Relaxed structures from a DFT study of a free-standing 1.9 nm thick (110) film of RuAl (Pm-3m); 9 atomic layers, with 7.9 O atoms/nm² adsorbed in an ordered layer on the top face

They can include metastable forms, forms that only their symmetry keeps from distorting, and reference structures, such as a clean host or a free molecule. Many lattices were held, and may come from another functional.

A film (9 Al, 1 O and 9 Ru atoms), relaxed in PBEsol:
19
Lattice="2.983 0 0 0 4.2186 0 0 0 31.9" pbc="T T F"
Al 1.491 2.103 7.593
Ru 0 4.211 7.606
Ru 2.982 2.106 9.691
Al 1.491 4.216 9.689
Al 1.49 2.094 11.777
Ru 2.981 4.202 11.783
Ru 2.98 2.074 13.875
Al 1.489 4.185 13.889
Al 1.487 2.059 15.976
Ru 2.978 4.17 15.989
Ru 2.977 2.046 18.077
Al 1.485 4.151 18.095
Al 1.484 2.021 20.179
Ru 2.975 4.124 20.191
Al 1.482 4.121 22.248
Ru 2.974 2.017 22.307
Al 1.481 1.911 24.281
Ru 2.973 4.13 24.479
O 1.481 3.211 25.515

A film (9 Al, 1 O and 9 Ru atoms), relaxed in PBEsol:
19
Lattice="2.983 0 0 0 4.2186 0 0 0 31.9" pbc="T T F"
Ru 0.009 0.007 7.542
Al 1.501 2.116 7.531
Al 1.5 0.006 9.626
Ru 0.007 2.115 9.633
Ru 0.004 0.005 11.725
Al 1.495 2.115 11.721
Al 1.491 0.001 13.838
Ru 2.983 2.111 13.823
Al 1.486 2.109 15.926
Ru 2.977 4.218 15.943
Ru 2.973 2.109 18.03
Al 1.481 0 18.056
Al 1.478 2.113 20.141
Ru 2.97 0.003 20.154
Al 1.476 0.006 22.243
Ru 2.967 2.115 22.269
Al 1.475 2.12 24.239
Ru 2.967 0.01 24.654
O 2.968 0.014 26.365

A film (9 Al, 1 O and 9 Ru atoms), relaxed in PBEsol:
19
Lattice="2.983 0 0 0 4.2186 0 0 0 31.9" pbc="T T F"
Ru 0.004 0.004 7.574
Al 1.495 2.114 7.556
Al 1.497 0.003 9.653
Ru 0.006 2.113 9.656
Ru 0.009 0.006 11.745
Al 1.501 2.115 11.745
Ru 0.014 2.115 13.847
Al 1.505 0.007 13.85
Ru 0.019 0.001 15.946
Al 1.511 2.112 15.959
Al 1.517 0.003 18.04
Ru 0.025 2.116 18.071
Ru 0.03 0.033 20.139
Al 1.521 2.145 20.198
Al 1.526 0.091 22.168
Ru 0.033 2.151 22.372
Ru 0.037 3.993 24.171
Al 1.532 1.855 24.69
O 0.041 2.426 25.572

A film (9 Al, 1 O and 9 Ru atoms), relaxed in r2SCAN:
19
Lattice="2.983 0 0 0 4.2186 0 0 0 31.9" pbc="T T F"
Al 1.492 2.104 7.529
Ru 0.001 4.212 7.498
Ru 0.001 2.103 9.617
Al 1.492 4.213 9.592
Al 1.492 2.093 11.713
Ru 0.001 4.202 11.699
Ru 0.001 2.093 13.823
Al 1.492 4.202 13.811
Al 1.492 2.091 15.943
Ru 0.001 4.201 15.918
Al 1.492 4.199 18.016
Ru 0.001 2.087 18.06
Ru 0.001 4.17 20.125
Al 1.492 2.059 20.191
Al 1.492 4.114 22.164
Ru 0.001 2.051 22.36
Ru 0.001 0.209 24.168
Al 1.492 2.341 24.685
O 0.001 1.838 25.564

A film (9 Al, 1 O and 9 Ru atoms, net moment 1.1 μB), relaxed in r2SCAN:
19
Lattice="2.983 0 0 0 4.2186 0 0 0 31.9" pbc="T T F"
Al 1.492 2.1 7.529
Ru 0.001 4.209 7.5
Ru 0.001 2.099 9.615
Al 1.492 4.208 9.598
Al 1.492 2.094 11.711
Ru 0.001 4.203 11.702
Ru 0.001 2.089 13.822
Al 1.492 4.197 13.811
Al 1.492 2.09 15.939
Ru 0.001 4.2 15.916
Al 1.492 4.197 18.014
Ru 0.001 2.086 18.053
Ru 0.001 4.174 20.12
Al 1.492 2.061 20.182
Al 1.492 4.119 22.154
Ru 0.001 2.056 22.368
Ru 0.001 0.211 24.167
Al 1.492 2.347 24.7
O 0.001 1.843 25.573

A film (9 Al, 1 O and 9 Ru atoms), relaxed in r2SCAN:
19
Lattice="2.983 0 0 0 4.2186 0 0 0 31.9" pbc="T T F"
Ru 2.939 0 7.549
Al 1.447 2.109 7.583
Al 1.447 4.212 9.648
Ru 2.939 2.102 9.669
Al 1.447 2.102 11.761
Ru 2.939 4.211 11.756
Ru 2.939 2.101 13.87
Al 1.447 4.209 13.866
Al 1.447 2.093 15.977
Ru 2.939 4.202 15.977
Ru 2.939 2.082 18.079
Al 1.447 4.194 18.098
Al 1.447 2.087 20.19
Ru 2.939 4.202 20.205
Ru 2.939 2.081 22.335
Al 1.447 4.197 22.265
Al 1.447 2.199 24.291
Ru 2.939 4.202 24.525
O 1.447 0.943 25.544
